Relaxed surfaces of BeNiFe2Co4 (P4/mmm)

Miller indices refer to the conventional cell with roughly a = 3.8 Å, c = 5.8 Å. A slab's termination, or an adsorbate's site, needn't be the most stable one. Unless it was free, the lattice is the bulk crystal's, which may come from another functional.

A (001) slab (2 Be, 8 Co, 4 Fe and 2 Ni atoms, net moment 26.3 μB), relaxed in r2SCAN with the first 8 atoms held:
16
Lattice="3.9527 0 0 0 3.9527 0 0 0 23.6866" pbc="T T F"
Fe 0 0 9.788
Fe 1.976 1.976 9.788
Co 1.976 0 11.18
Co 0 1.976 11.18
Be 0 0 12.507
Ni 1.976 1.976 12.507
Co 1.976 0 13.833
Co 0 1.976 13.833
Ni 1.976 1.976 7.038
Be 0 0 7.24
Co 1.976 0 8.339
Co 0 1.976 8.339
Fe 0 0 15.249
Fe 1.976 1.976 15.29
Co 1.976 0 16.608
Co 0 1.976 16.608
